Relaxed structures from a DFT study of Nb at the Σ3 (110) twist grain boundary in bcc Mo

They can include metastable forms and reference structures, such as a clean host or a free molecule. Learned potentials proposed many of the starting structures, and made any amorphous part.

A periodic cell (Mo155Nb), relaxed in r2SCAN with the first 24 atoms held:
156
Lattice="7.7178 5.4573 0 -7.7178 5.4573 0 -1.2939 -1.0299 29.1011" pbc="T T T"
Mo -3.859 4.106 0.008
Mo 3.859 4.106 0.008
Mo -3.859 6.834 0.008
Mo 3.859 6.834 0.008
Mo -1.278 2.285 0.075
Mo 1.276 3.164 0.08
Mo -1.278 5.014 0.075
Mo 6.44 5.014 0.075
Mo -6.442 5.892 0.08
Mo 1.276 5.893 0.08
Mo -1.278 7.742 0.075
Mo 1.276 8.621 0.08
Mo -3.873 1.317 26.81
Mo 1.288 2.204 26.816
Mo -3.873 4.046 26.81
Mo 3.845 4.046 26.81
Mo -6.43 4.932 26.816
Mo 1.288 4.933 26.816
Mo -3.873 6.774 26.81
Mo 1.288 7.661 26.816
Mo -1.293 0.379 26.88
Mo -1.293 3.108 26.88
Mo -1.293 5.836 26.88
Mo -1.293 8.565 26.88
Mo 0 1.361 2.285
Mo 2.575 2.276 2.271
Mo -2.573 3.18 2.271
Mo 0 4.09 2.284
Mo -5.143 5.005 2.271
Mo 2.575 5.005 2.271
Mo -2.574 5.909 2.271
Mo 5.144 5.909 2.271
Mo 0 6.819 2.285
Mo 2.575 7.734 2.271
Mo -2.574 8.637 2.271
Mo 0 9.547 2.284
Mo -1.288 2.276 4.498
Mo 1.288 3.179 4.498
Mo -3.859 4.092 4.493
Mo 3.859 4.092 4.493
Mo -1.288 5.004 4.499
Mo 6.43 5.004 4.499
Mo -6.43 5.908 4.497
Mo 1.287 5.908 4.497
Mo -3.859 6.82 4.493
Mo 3.859 6.821 4.493
Mo -1.288 7.733 4.498
Mo 1.288 8.637 4.498
Mo -0.001 1.363 6.726
Mo 2.575 2.272 6.726
Mo -2.576 3.183 6.726
Mo -0.001 4.092 6.726
Mo -5.143 5.001 6.727
Mo 2.575 5.001 6.727
Mo -2.576 5.912 6.724
Mo 5.142 5.912 6.724
Mo -0.001 6.821 6.727
Mo 2.575 7.729 6.726
Mo -2.576 8.64 6.725
Mo -0.001 9.549 6.726
Mo -1.289 2.276 8.954
Mo 1.286 3.18 8.953
Mo -3.86 4.092 8.957
Mo 3.857 4.092 8.958
Mo -1.289 5.004 8.955
Mo 6.429 5.004 8.954
Mo -6.432 5.909 8.953
Mo 1.286 5.909 8.952
Mo -3.861 6.82 8.96
Mo 3.858 6.822 8.96
Mo -1.289 7.732 8.953
Mo 1.286 8.638 8.955
Mo -0.002 1.365 11.165
Mo 2.574 2.278 11.179
Mo -2.575 3.179 11.185
Mo 0 4.096 11.166
Mo -5.147 5.004 11.186
Mo 2.572 5.004 11.18
Mo -2.577 5.908 11.181
Mo 5.14 5.905 11.178
Mo -0.002 6.822 11.168
Mo 2.573 7.732 11.181
Mo -2.576 8.636 11.179
Mo -0.004 9.548 11.165
Mo -1.287 2.298 13.36
Mo 1.276 3.173 13.376
Mo -3.86 4.078 13.445
Mo 3.857 4.079 13.445
Mo -1.279 5.024 13.377
Mo 6.439 5.016 13.37
Mo -6.431 5.89 13.363
Mo 1.277 5.9 13.379
Mo -3.856 6.81 13.444
Mo 3.854 6.804 13.444
Mo -1.279 7.748 13.374
Mo 1.277 8.622 13.381
Nb -0.005 1.315 15.67
Mo -2.605 2.225 15.748
Mo -0.004 4.069 15.68
Mo -2.589 4.95 15.745
Mo 5.131 4.94 15.744
Mo -0.004 6.771 15.682
Mo -2.586 7.673 15.744
Mo -0.006 9.474 15.682
Mo -5.138 3.098 15.75
Mo 2.578 3.106 15.751
Mo -5.122 5.823 15.753
Mo 2.577 5.832 15.75
Mo -1.292 3.119 17.948
Mo -6.436 4.94 17.947
Mo 1.279 4.946 17.947
Mo -1.292 5.849 17.949
Mo 1.282 7.668 17.949
Mo -1.288 8.571 17.946
Mo -1.297 0.383 17.961
Mo 1.287 2.219 17.962
Mo -3.862 4.027 17.964
Mo 3.856 4.027 17.956
Mo -3.861 6.755 17.959
Mo 3.854 6.756 17.958
Mo -0.006 1.301 20.166
Mo -2.576 2.216 20.174
Mo -5.151 3.116 20.17
Mo 2.565 3.116 20.165
Mo -0.008 4.032 20.165
Mo -2.575 4.943 20.171
Mo 5.144 4.943 20.165
Mo -5.15 5.842 20.172
Mo 2.567 5.843 20.169
Mo -0.006 6.758 20.163
Mo -2.576 7.672 20.171
Mo -0.004 9.484 20.165
Mo -1.291 0.391 22.404
Mo -3.863 1.303 22.397
Mo 1.277 2.206 22.398
Mo -1.291 3.12 22.404
Mo -3.863 4.032 22.4
Mo 3.854 4.032 22.401
Mo -6.44 4.935 22.398
Mo 1.278 4.935 22.396
Mo -1.291 5.848 22.405
Mo -3.864 6.762 22.397
Mo 1.278 7.664 22.398
Mo -1.291 8.577 22.402
Mo -0.008 1.303 24.619
Mo -2.576 2.206 24.62
Mo -5.153 3.121 24.608
Mo 2.565 3.122 24.608
Mo -7.726 4.032 24.62
Mo -0.008 4.032 24.62
Mo -2.577 4.936 24.619
Mo 5.141 4.935 24.619
Mo -5.153 5.85 24.609
Mo 2.564 5.851 24.61
Mo -0.008 6.761 24.618
Mo -2.576 7.663 24.621

A periodic cell (Mo155Nb), relaxed in r2SCAN with the first 24 atoms held:
156
Lattice="7.7178 5.4573 0 -7.7178 5.4573 0 -1.2939 -1.0299 29.1011" pbc="T T T"
Mo -3.859 4.106 0.008
Mo 3.859 4.106 0.008
Mo -3.859 6.834 0.008
Mo 3.859 6.834 0.008
Mo -1.278 2.285 0.075
Mo 1.276 3.164 0.08
Mo -1.278 5.014 0.075
Mo 6.44 5.014 0.075
Mo -6.442 5.892 0.08
Mo 1.276 5.893 0.08
Mo -1.278 7.742 0.075
Mo 1.276 8.621 0.08
Mo -3.873 1.317 26.81
Mo 1.288 2.204 26.816
Mo -3.873 4.046 26.81
Mo 3.845 4.046 26.81
Mo -6.43 4.932 26.816
Mo 1.288 4.933 26.816
Mo -3.873 6.774 26.81
Mo 1.288 7.661 26.816
Mo -1.293 0.379 26.88
Mo -1.293 3.108 26.88
Mo -1.293 5.836 26.88
Mo -1.293 8.565 26.88
Mo 0 1.362 2.285
Mo 2.575 2.276 2.271
Mo -2.573 3.18 2.271
Mo 0 4.09 2.284
Mo -5.143 5.005 2.271
Mo 2.575 5.005 2.271
Mo -2.573 5.909 2.27
Mo 5.144 5.909 2.271
Mo 0 6.819 2.285
Mo 2.575 7.734 2.27
Mo -2.574 8.637 2.271
Mo 0 9.548 2.284
Mo -1.288 2.276 4.499
Mo 1.288 3.18 4.498
Mo -3.859 4.092 4.491
Mo 3.859 4.092 4.492
Mo -1.288 5.004 4.5
Mo 6.43 5.004 4.498
Mo -6.43 5.909 4.498
Mo 1.288 5.909 4.497
Mo -3.86 6.82 4.493
Mo 3.86 6.822 4.493
Mo -1.288 7.733 4.498
Mo 1.288 8.638 4.499
Mo -0.001 1.364 6.724
Mo 2.576 2.275 6.725
Mo -2.575 3.184 6.73
Mo 0.001 4.095 6.725
Mo -5.144 5.001 6.731
Mo 2.576 5.003 6.725
Mo -2.577 5.911 6.726
Mo 5.14 5.91 6.723
Mo -0.001 6.821 6.727
Mo 2.575 7.731 6.728
Mo -2.577 8.639 6.724
Mo -0.002 9.547 6.725
Mo -1.298 2.282 8.94
Mo -6.423 5.904 8.94
Mo 1.29 3.187 8.951
Mo -3.861 4.093 8.963
Mo 3.857 4.093 8.955
Mo -1.29 5.008 8.957
Mo 6.424 4.999 8.952
Mo 1.288 5.912 8.954
Mo -3.858 6.822 8.96
Mo 3.855 6.821 8.96
Mo -1.291 7.731 8.955
Mo 1.287 8.635 8.956
Nb -0.002 1.365 11.173
Mo 2.591 2.284 11.185
Mo -2.581 3.182 11.188
Mo -0.004 4.113 11.175
Mo -5.141 5.003 11.189
Mo 2.577 5.01 11.188
Mo -2.577 5.909 11.187
Mo 5.124 5.901 11.185
Mo -0.002 6.824 11.173
Mo 2.573 7.733 11.188
Mo -2.581 8.633 11.188
Mo 0 9.533 11.174
Mo -1.291 2.29 13.403
Mo 1.279 3.172 13.392
Mo -1.277 5.025 13.383
Mo 6.437 5.022 13.388
Mo -6.43 5.904 13.407
Mo 1.277 5.902 13.39
Mo -1.279 7.749 13.385
Mo 1.275 8.625 13.388
Mo -3.861 4.08 13.454
Mo 3.857 4.079 13.46
Mo -3.857 6.809 13.455
Mo 3.854 6.807 13.456
Mo -0.005 1.313 15.689
Mo -0.003 4.042 15.689
Mo -2.583 4.943 15.748
Mo -0.005 6.77 15.687
Mo -0.006 9.499 15.689
Mo -2.589 2.219 15.754
Mo -5.145 3.103 15.755
Mo 2.575 3.101 15.757
Mo 5.132 4.944 15.75
Mo -5.139 5.826 15.76
Mo 2.575 5.83 15.758
Mo -2.586 7.674 15.751
Mo -1.291 0.388 17.948
Mo 1.28 2.212 17.948
Mo -1.289 3.116 17.949
Mo -6.439 4.942 17.949
Mo 1.279 4.941 17.948
Mo -1.29 5.845 17.948
Mo 1.279 7.67 17.948
Mo -1.289 8.574 17.948
Mo -3.863 4.026 17.96
Mo 3.855 4.026 17.959
Mo -3.862 6.755 17.96
Mo 3.854 6.755 17.96
Mo -0.007 1.3 20.164
Mo -2.575 2.213 20.17
Mo -5.152 3.116 20.169
Mo 2.566 3.116 20.169
Mo -0.006 4.029 20.163
Mo -2.575 4.942 20.17
Mo 5.143 4.941 20.17
Mo -5.152 5.845 20.169
Mo 2.566 5.845 20.169
Mo -0.007 6.758 20.163
Mo -2.575 7.67 20.17
Mo -0.007 9.486 20.163
Mo -1.291 0.39 22.404
Mo -3.864 1.303 22.398
Mo 1.277 2.206 22.397
Mo -1.291 3.119 22.404
Mo -3.863 4.032 22.398
Mo 3.854 4.032 22.398
Mo -6.44 4.935 22.398
Mo 1.277 4.935 22.397
Mo -1.291 5.847 22.404
Mo -3.863 6.76 22.398
Mo 1.277 7.664 22.397
Mo -1.291 8.576 22.404
Mo -0.008 1.303 24.619
Mo -2.577 2.206 24.619
Mo -5.153 3.121 24.608
Mo 2.565 3.121 24.608
Mo -7.726 4.032 24.619
Mo -0.008 4.032 24.619
Mo -2.577 4.935 24.619
Mo 5.141 4.935 24.619
Mo 2.565 5.85 24.608
Mo -5.153 5.85 24.608
Mo -0.008 6.76 24.619
Mo -2.577 7.664 24.619

A periodic cell (Mo155Nb), relaxed in r2SCAN with the first 24 atoms held:
156
Lattice="7.7178 5.4573 0 -7.7178 5.4573 0 -1.2939 -1.0299 29.1011" pbc="T T T"
Mo -3.859 4.106 0.008
Mo 3.859 4.106 0.008
Mo -3.859 6.834 0.008
Mo 3.859 6.834 0.008
Mo -1.278 2.285 0.075
Mo 1.276 3.164 0.08
Mo -1.278 5.014 0.075
Mo 6.44 5.014 0.075
Mo -6.442 5.892 0.08
Mo 1.276 5.893 0.08
Mo -1.278 7.742 0.075
Mo 1.276 8.621 0.08
Mo -3.873 1.317 26.81
Mo 1.288 2.204 26.816
Mo -3.873 4.046 26.81
Mo 3.845 4.046 26.81
Mo -6.43 4.932 26.816
Mo 1.288 4.933 26.816
Mo -3.873 6.774 26.81
Mo 1.288 7.661 26.816
Mo -1.293 0.379 26.88
Mo -1.293 3.108 26.88
Mo -1.293 5.836 26.88
Mo -1.293 8.565 26.88
Mo 0 1.362 2.284
Mo 2.575 2.277 2.272
Mo -2.574 3.18 2.27
Mo 0 4.091 2.285
Mo -5.143 5.006 2.271
Mo 2.575 5.006 2.271
Mo -2.574 5.909 2.271
Mo 5.144 5.91 2.271
Mo 0 6.82 2.283
Mo 2.575 7.734 2.272
Mo -2.574 8.638 2.271
Mo 0 9.548 2.285
Mo -1.287 2.278 4.499
Mo 1.288 3.181 4.498
Mo -3.859 4.094 4.494
Mo 3.859 4.094 4.493
Mo -1.288 5.005 4.497
Mo 6.43 5.006 4.498
Mo -6.43 5.909 4.498
Mo 1.288 5.909 4.499
Mo -3.859 6.822 4.493
Mo 3.859 6.823 4.492
Mo -1.289 7.733 4.499
Mo 1.287 8.637 4.497
Mo -0.002 1.363 6.724
Mo 2.574 2.274 6.725
Mo -2.576 3.186 6.727
Mo 0 4.094 6.731
Mo -5.145 5 6.726
Mo 2.576 5.005 6.726
Mo -2.578 5.914 6.73
Mo 5.143 5.916 6.724
Mo -0.002 6.822 6.728
Mo 2.575 7.731 6.728
Mo -2.575 8.645 6.723
Mo -0.002 9.55 6.725
Mo 1.278 3.187 8.942
Mo -3.852 6.818 8.946
Mo -1.292 2.279 8.956
Mo -3.86 4.092 8.962
Mo 3.862 4.101 8.957
Mo -1.289 5.007 8.959
Mo 6.428 5.008 8.951
Mo -6.436 5.906 8.953
Mo 1.286 5.914 8.956
Mo 3.859 6.827 8.96
Mo -1.287 7.736 8.955
Mo 1.283 8.637 8.954
Mo -0.02 1.362 11.175
Nb 2.572 2.282 11.19
Mo -2.577 3.182 11.188
Mo -0.006 4.101 11.176
Mo -5.147 4.991 11.188
Mo 2.571 5.026 11.186
Mo -2.573 5.909 11.187
Mo 5.145 5.915 11.188
Mo -0.003 6.826 11.174
Mo 2.572 7.736 11.187
Mo -2.558 8.648 11.184
Mo -0.008 9.549 11.176
Mo -1.28 2.297 13.386
Mo 1.266 3.179 13.409
Mo -1.279 5.026 13.382
Mo 6.439 5.026 13.39
Mo -6.445 5.895 13.395
Mo 1.275 5.906 13.387
Mo -1.277 7.755 13.386
Mo 1.273 8.627 13.39
Mo -3.86 4.078 13.455
Mo 3.86 4.082 13.461
Mo -3.85 6.806 13.472
Mo 3.858 6.812 13.455
Mo -0.008 1.31 15.691
Mo -2.587 2.213 15.75
Mo -0.005 4.04 15.68
Mo -2.586 4.941 15.748
Mo -0.004 6.769 15.685
Mo -0.005 9.497 15.689
Mo -5.143 3.102 15.757
Mo 2.579 3.098 15.764
Mo 5.13 4.941 15.75
Mo -5.146 5.829 15.762
Mo 2.573 5.829 15.756
Mo -2.582 7.669 15.754
Mo -1.291 0.385 17.948
Mo 1.278 2.213 17.949
Mo -1.291 3.114 17.947
Mo -6.439 4.94 17.949
Mo 1.279 4.94 17.948
Mo -1.289 5.841 17.947
Mo 1.279 7.668 17.948
Mo -1.29 8.572 17.948
Mo -3.863 4.024 17.959
Mo 3.855 4.024 17.959
Mo -3.862 6.751 17.961
Mo 3.854 6.753 17.959
Mo -0.007 1.299 20.163
Mo -2.575 2.211 20.17
Mo -5.152 3.114 20.169
Mo 2.565 3.114 20.169
Mo -0.007 4.027 20.163
Mo -2.575 4.939 20.17
Mo 5.142 4.94 20.17
Mo -5.153 5.843 20.169
Mo 2.565 5.843 20.169
Mo -0.007 6.756 20.163
Mo -2.575 7.668 20.17
Mo -0.007 9.485 20.163
Mo -1.292 0.389 22.404
Mo -3.863 1.302 22.398
Mo 1.277 2.205 22.398
Mo -1.291 3.118 22.404
Mo -3.864 4.031 22.398
Mo 3.854 4.031 22.398
Mo -6.441 4.934 22.397
Mo 1.277 4.934 22.397
Mo -1.291 5.846 22.404
Mo -3.864 6.759 22.398
Mo 1.277 7.663 22.397
Mo -1.291 8.575 22.404
Mo -0.008 1.302 24.619
Mo -2.577 2.205 24.619
Mo -5.153 3.121 24.608
Mo 2.565 3.121 24.608
Mo -7.726 4.031 24.619
Mo -0.008 4.031 24.619
Mo -2.577 4.934 24.619
Mo 5.141 4.934 24.619
Mo -5.153 5.85 24.608
Mo 2.565 5.849 24.608
Mo -0.008 6.76 24.619
Mo -2.577 7.663 24.619

A periodic cell (Mo155Nb), relaxed in r2SCAN with the first 24 atoms held:
156
Lattice="7.7178 5.4573 0 -7.7178 5.4573 0 -1.2939 -1.0299 29.1011" pbc="T T T"
Mo -3.859 4.106 0.008
Mo 3.859 4.106 0.008
Mo -3.859 6.834 0.008
Mo 3.859 6.834 0.008
Mo -1.278 2.285 0.075
Mo 1.276 3.164 0.08
Mo -1.278 5.014 0.075
Mo 6.44 5.014 0.075
Mo -6.442 5.892 0.08
Mo 1.276 5.893 0.08
Mo -1.278 7.742 0.075
Mo 1.276 8.621 0.08
Mo -3.873 1.317 26.81
Mo 1.288 2.204 26.816
Mo -3.873 4.046 26.81
Mo 3.845 4.046 26.81
Mo -6.43 4.932 26.816
Mo 1.288 4.933 26.816
Mo -3.873 6.774 26.81
Mo 1.288 7.661 26.816
Mo -1.293 0.379 26.88
Mo -1.293 3.108 26.88
Mo -1.293 5.836 26.88
Mo -1.293 8.565 26.88
Mo 0 1.362 2.285
Mo 2.575 2.277 2.271
Mo -2.574 3.181 2.271
Mo 0 4.091 2.284
Mo -5.143 5.006 2.271
Mo 2.575 5.006 2.271
Mo -2.574 5.909 2.271
Mo 5.144 5.909 2.271
Mo 0 6.819 2.285
Mo 2.575 7.734 2.271
Mo -2.574 8.638 2.271
Mo 0 9.548 2.285
Mo -1.288 2.277 4.499
Mo 1.287 3.181 4.498
Mo -3.859 4.093 4.493
Mo 3.858 4.093 4.493
Mo -1.288 5.005 4.499
Mo 6.43 5.005 4.499
Mo -6.431 5.909 4.498
Mo 1.287 5.909 4.498
Mo -3.859 6.822 4.493
Mo 3.859 6.822 4.493
Mo -1.288 7.734 4.498
Mo 1.287 8.638 4.498
Mo -0.001 1.365 6.726
Mo 2.574 2.274 6.727
Mo -2.577 3.185 6.725
Mo -0.001 4.094 6.726
Mo -5.143 5.003 6.727
Mo 2.574 5.003 6.727
Mo -2.577 5.914 6.725
Mo 5.141 5.914 6.725
Mo -0.001 6.823 6.726
Mo 2.574 7.731 6.727
Mo -2.577 8.643 6.725
Mo -0.001 9.551 6.726
Mo -1.29 2.279 8.954
Mo 1.285 3.183 8.953
Mo -3.861 4.095 8.959
Mo 3.857 4.095 8.959
Mo -1.29 5.008 8.954
Mo 6.428 5.007 8.954
Mo -6.433 5.911 8.953
Mo 1.286 5.912 8.953
Mo -3.861 6.823 8.959
Mo 3.857 6.824 8.959
Mo -1.29 7.736 8.954
Mo 1.286 8.64 8.953
Mo -0.003 1.368 11.168
Mo 2.57 2.278 11.18
Mo -2.577 3.183 11.181
Mo -0.003 4.097 11.167
Mo -5.148 5.006 11.181
Mo 2.571 5.007 11.181
Mo -2.578 5.91 11.18
Mo 5.141 5.912 11.181
Mo -0.002 6.827 11.166
Mo 2.572 7.737 11.182
Mo -2.577 8.64 11.18
Mo -0.002 9.555 11.167
Mo -1.28 2.297 13.374
Mo 1.274 3.173 13.378
Mo -3.861 4.081 13.45
Mo 3.856 4.082 13.441
Mo -1.275 5.028 13.367
Mo 6.438 5.025 13.374
Mo -6.443 5.901 13.379
Mo 1.279 5.902 13.374
Mo -3.864 6.811 13.439
Mo 3.857 6.809 13.445
Mo -1.281 7.754 13.368
Mo 1.275 8.63 13.38
Mo -0.003 1.31 15.675
Mo -2.586 2.209 15.74
Mo -5.144 3.101 15.748
Mo 2.575 3.1 15.74
Mo -0.002 4.039 15.668
Mo -2.595 4.935 15.72
Mo 5.129 4.944 15.737
Mo -5.145 5.829 15.745
Mo 2.576 5.828 15.743
Mo 0.006 6.772 15.658
Mo -2.589 7.677 15.733
Mo -0.005 9.501 15.675
Mo -1.289 0.385 17.942
Mo 1.282 2.208 17.94
Mo -1.291 3.095 17.942
Mo -6.439 4.94 17.941
Mo 1.298 4.932 17.944
Nb -1.29 5.839 17.938
Mo 1.282 7.671 17.942
Mo -1.29 8.588 17.94
Mo -3.866 4.021 17.951
Mo 3.85 4.03 17.951
Mo -3.881 6.76 17.952
Mo 3.854 6.753 17.952
Mo -0.004 1.296 20.163
Mo -2.575 2.208 20.168
Mo -5.151 3.115 20.165
Mo 2.566 3.114 20.172
Mo -0.002 4.022 20.165
Mo -2.583 4.936 20.181
Mo 5.14 4.943 20.169
Mo -5.154 5.843 20.167
Mo 2.568 5.844 20.168
Mo 0.003 6.762 20.177
Mo -2.578 7.674 20.17
Mo -0.006 9.488 20.16
Mo -1.291 0.389 22.404
Mo -3.864 1.303 22.397
Mo 1.278 2.204 22.399
Mo -1.29 3.116 22.405
Mo -3.863 4.031 22.393
Mo 3.853 4.032 22.399
Mo -6.44 4.933 22.396
Mo 1.279 4.932 22.4
Mo -1.292 5.847 22.406
Mo -3.865 6.762 22.4
Mo 1.276 7.663 22.393
Mo -1.293 8.578 22.405
Mo -0.008 1.302 24.619
Mo -2.576 2.206 24.618
Mo -5.153 3.121 24.61
Mo 2.565 3.121 24.609
Mo -7.726 4.031 24.618
Mo -0.008 4.031 24.619
Mo -2.576 4.935 24.619
Mo 5.141 4.935 24.619
Mo -5.152 5.849 24.607
Mo 2.564 5.851 24.607
Mo -0.008 6.76 24.619
Mo -2.577 7.664 24.619

A periodic cell (Mo155Nb), relaxed in r2SCAN with the first 24 atoms held:
156
Lattice="7.7178 5.4573 0 -7.7178 5.4573 0 -1.2939 -1.0299 29.1011" pbc="T T T"
Mo -3.859 4.106 0.008
Mo 3.859 4.106 0.008
Mo -3.859 6.834 0.008
Mo 3.859 6.834 0.008
Mo -1.278 2.285 0.075
Mo 1.276 3.164 0.08
Mo -1.278 5.014 0.075
Mo 6.44 5.014 0.075
Mo -6.442 5.892 0.08
Mo 1.276 5.893 0.08
Mo -1.278 7.742 0.075
Mo 1.276 8.621 0.08
Mo -3.873 1.317 26.81
Mo 1.288 2.204 26.816
Mo -3.873 4.046 26.81
Mo 3.845 4.046 26.81
Mo -6.43 4.932 26.816
Mo 1.288 4.933 26.816
Mo -3.873 6.774 26.81
Mo 1.288 7.661 26.816
Mo -1.293 0.379 26.88
Mo -1.293 3.108 26.88
Mo -1.293 5.836 26.88
Mo -1.293 8.565 26.88
Mo 0 1.36 2.284
Mo 2.575 2.275 2.272
Mo -2.573 3.179 2.271
Mo 0 4.089 2.285
Mo -5.143 5.004 2.271
Mo 2.575 5.004 2.27
Mo -2.574 5.908 2.272
Mo 5.144 5.908 2.271
Mo 0 6.818 2.284
Mo 2.575 7.732 2.271
Mo -2.574 8.636 2.271
Mo 0 9.547 2.285
Mo -1.288 2.274 4.5
Mo 1.288 3.178 4.496
Mo -3.859 4.09 4.493
Mo 3.859 4.09 4.494
Mo -1.288 5.002 4.499
Mo 6.43 5.003 4.498
Mo -6.429 5.907 4.498
Mo 1.287 5.905 4.498
Mo -3.858 6.819 4.493
Mo 3.859 6.818 4.492
Mo -1.288 7.731 4.499
Mo 1.288 8.635 4.497
Mo 0 1.362 6.728
Mo 2.576 2.269 6.731
Mo -2.578 3.178 6.724
Mo -0.002 4.089 6.731
Mo -5.144 4.996 6.725
Mo 2.574 4.997 6.729
Mo -2.576 5.909 6.724
Mo 5.142 5.909 6.726
Mo 0 6.82 6.724
Mo 2.574 7.725 6.726
Mo -2.574 8.64 6.724
Mo 0 9.548 6.725
Mo -1.281 4.996 8.942
Mo -3.869 6.822 8.946
Mo -1.289 2.269 8.957
Mo 1.286 3.176 8.958
Mo -3.865 4.082 8.957
Mo 3.857 4.091 8.962
Mo 6.431 5.004 8.955
Mo -6.434 5.905 8.954
Mo 1.289 5.905 8.955
Mo 3.855 6.814 8.96
Mo -1.284 7.735 8.953
Mo 1.286 8.633 8.95
Mo 0 1.36 11.174
Mo 2.569 2.273 11.187
Mo -2.575 3.156 11.186
Mo 0.003 4.086 11.176
Mo -5.164 4.992 11.185
Mo 2.572 4.999 11.188
Nb -2.576 5.901 11.189
Mo 5.142 5.903 11.187
Mo 0.016 6.824 11.174
Mo 2.568 7.724 11.188
Mo -2.575 8.648 11.188
Mo 0.004 9.552 11.175
Mo -1.276 2.283 13.382
Mo 1.278 3.163 13.386
Mo -1.268 5.008 13.405
Mo 6.443 5.02 13.385
Mo -6.442 5.891 13.391
Mo 1.278 5.893 13.39
Mo -1.274 7.752 13.389
Mo 1.277 8.62 13.393
Mo -3.862 4.073 13.461
Mo 3.857 4.078 13.455
Mo -3.87 6.807 13.473
Mo 3.856 6.801 13.455
Mo -0.004 1.316 15.685
Mo -2.583 2.22 15.749
Mo -0.004 4.047 15.68
Mo 5.134 4.947 15.75
Mo 0 6.775 15.691
Mo -0.002 9.502 15.688
Mo -5.139 3.109 15.757
Mo 2.577 3.108 15.756
Mo -2.589 4.951 15.758
Mo -5.145 5.838 15.762
Mo 2.578 5.836 15.757
Mo -2.581 7.678 15.756
Mo -1.288 0.392 17.947
Mo 1.279 2.219 17.947
Mo -1.288 3.12 17.948
Mo -6.437 4.946 17.948
Mo 1.281 4.946 17.948
Mo -1.287 5.848 17.949
Mo 1.282 7.675 17.948
Mo -1.288 8.578 17.949
Mo -3.861 4.031 17.959
Mo 3.857 4.031 17.959
Mo -3.861 6.762 17.961
Mo 3.857 6.76 17.959
Mo -0.005 1.304 20.163
Mo -2.573 2.216 20.17
Mo -5.151 3.119 20.169
Mo 2.567 3.12 20.169
Mo -0.005 4.033 20.163
Mo -2.574 4.945 20.17
Mo 5.144 4.945 20.17
Mo -5.151 5.849 20.169
Mo 2.567 5.848 20.169
Mo -0.005 6.761 20.163
Mo -2.574 7.674 20.17
Mo -0.005 9.49 20.163
Mo -1.29 0.392 22.404
Mo -3.862 1.305 22.398
Mo 1.278 2.209 22.397
Mo -1.29 3.121 22.404
Mo -3.863 4.034 22.398
Mo 3.855 4.034 22.398
Mo -6.44 4.938 22.398
Mo 1.278 4.937 22.397
Mo -1.29 5.85 22.404
Mo -3.863 6.763 22.398
Mo 1.278 7.666 22.397
Mo -1.29 8.579 22.404
Mo -0.008 1.304 24.619
Mo -2.576 2.207 24.619
Mo -5.152 3.122 24.608
Mo 2.565 3.123 24.608
Mo -7.725 4.033 24.619
Mo -0.008 4.033 24.619
Mo -2.576 4.936 24.619
Mo 5.142 4.936 24.619
Mo -5.152 5.851 24.608
Mo 2.565 5.851 24.608
Mo -0.008 6.762 24.619
Mo -2.576 7.665 24.619
